Relaxed surfaces of NiSi2 (Fm-3m)

Miller indices refer to the conventional cell with roughly a = 5.4 Å. A slab's termination, or an adsorbate's site, needn't be the most stable one. Unless it was free, the lattice is the bulk crystal's, which may come from another functional.

A (111) slab (5 Ni and 10 Si atoms), relaxed in r2SCAN:
15
Lattice="3.8074 0 0 -1.9037 3.2973 0 0 0 27.9692" pbc="T T F"
Si 1.904 1.099 7.098
Ni 0 0 7.807
Si 0 2.198 8.504
Si 0 0 10.088
Ni 0 2.198 10.87
Si 1.904 1.099 11.655
Si 0 2.198 13.196
Ni 1.904 1.099 13.985
Si 0 0 14.774
Si 1.904 1.099 16.314
Ni 0 0 17.099
Si 0 2.198 17.881
Si 0 0 19.466
Ni 0 2.198 20.163
Si 1.904 1.099 20.871

A (110) slab (8 Ni and 16 Si atoms), relaxed in r2SCAN:
24
Lattice="3.8074 0 0 0 5.3844 0 0 0 27.3058" pbc="T T F"
Ni 0 0 7.033
Si 1.904 1.432 6.979
Si 1.904 3.952 6.979
Si 0 1.348 8.834
Si 0 4.037 8.834
Ni 1.904 2.692 9.013
Ni 0 0 10.769
Si 1.904 1.339 10.825
Si 1.904 4.046 10.825
Si 0 1.347 12.676
Ni 1.904 2.692 12.748
Si 0 4.038 12.676
Ni 0 0 14.558
Si 1.904 1.345 14.63
Si 1.904 4.039 14.63
Si 0 1.354 16.481
Ni 1.904 2.692 16.536
Si 0 4.031 16.481
Ni 0 0 18.293
Si 1.904 1.344 18.472
Si 1.904 4.04 18.472
Si 0 1.26 20.327
Ni 1.904 2.692 20.273
Si 0 4.124 20.327

A (331) slab (10 Ni and 20 Si atoms), relaxed in r2SCAN:
30
Lattice="3.8074 0 0 1.9037 8.298 0 0 0 25.7151" pbc="T T F"
Si 1.904 1.188 7.1
Ni 1.904 8.21 7.446
Si 3.807 6.894 7.646
Si 3.807 4.471 8.171
Ni 1.904 3.114 8.487
Si 3.807 1.784 8.752
Si 1.904 7.385 9.493
Ni 3.807 6.107 9.919
Si 1.904 4.78 10.046
Si 1.904 2.217 10.617
Ni 3.807 0.913 10.976
Si 3.807 7.905 11.321
Si 3.807 5.219 11.99
Ni 1.904 3.894 12.234
Si 3.807 2.604 12.567
Si 3.807 0.017 13.148
Ni 3.807 7.024 13.481
Si 1.904 5.699 13.725
Si 1.904 3.013 14.394
Ni 3.807 1.707 14.739
Si 1.904 0.403 15.098
Si 3.807 6.138 15.67
Ni 1.904 4.811 15.796
Si 3.807 3.533 16.222
Si 3.807 0.837 16.964
Ni 3.807 7.804 17.228
Si 1.904 6.448 17.544
Si 1.904 4.024 18.069
Ni 3.807 2.709 18.269
Si 1.904 1.432 18.615

A (311) slab (10 Ni and 20 Si atoms), relaxed in r2SCAN:
30
Lattice="3.8074 0 0 -1.9037 6.3138 0 0 0 29.403" pbc="T T F"
Si 1.901 1.592 7.097
Ni -0.003 5.587 7.545
Si -0.003 3.229 7.674
Si 1.901 5.024 8.574
Ni 1.901 2.749 9.162
Si 1.902 0.461 9.436
Si -0.003 2.202 10.278
Ni 1.901 6.215 10.691
Si 1.903 3.941 11.068
Si -0.003 5.677 11.873
Ni -0.002 3.393 12.314
Si 0 1.102 12.667
Si 1.902 2.845 13.505
Ni 1.903 0.551 13.892
Si 0.001 4.582 14.298
Si -0.001 0.01 15.105
Ni 1.904 4.041 15.511
Si 1.906 1.747 15.898
Si 0 3.49 16.736
Ni 0.002 1.198 17.089
Si 1.907 5.229 17.53
Si 1.905 0.651 18.335
Ni 0.002 4.69 18.712
Si 0.003 2.39 19.125
Si 1.905 4.131 19.967
Ni 1.906 1.843 20.241
Si 0.003 5.882 20.829
Si 0.003 1.363 21.729
Ni 1.907 5.319 21.858
Si 1.906 3 22.306
